Relaxed surfaces of Ta2ClN3 (C2/m)

Miller indices refer to the conventional cell with roughly a = 13.0 Å, b = 3.9 Å, c = 7.8 Å, beta = 105.9°. A slab's termination, or an adsorbate's site, needn't be the most stable one. Unless it was free, the lattice is the bulk crystal's, which may come from another functional.

A (001) slab (4 Cl, 12 N and 8 Ta atoms), relaxed in r2SCAN:
24
Lattice="3.8992 0 0 -1.9496 6.5427 0 0 0 29.602" pbc="T T F"
Cl 0 3.462 7.479
N 0 6.084 9.488
Ta 0 4.065 9.712
Ta 0 0.013 10.015
N 0 1.96 10.227
N 1.95 4.326 10.179
N 0 4.121 11.937
N 1.95 6.496 11.931
Ta 0 1.938 12.193
Ta 1.95 4.374 12.314
N 1.95 2.395 12.588
Cl 1.95 4.915 14.667
Cl 0 1.628 14.935
N 0 4.148 17.014
Ta 0 2.168 17.288
Ta 1.95 4.605 17.409
N 0 0.047 17.671
N 1.95 2.422 17.665
N 0 2.217 19.423
N 1.95 4.583 19.375
Ta 1.95 6.53 19.587
Ta 1.95 2.478 19.89
N 1.95 0.458 20.114
Cl 1.95 3.081 22.123
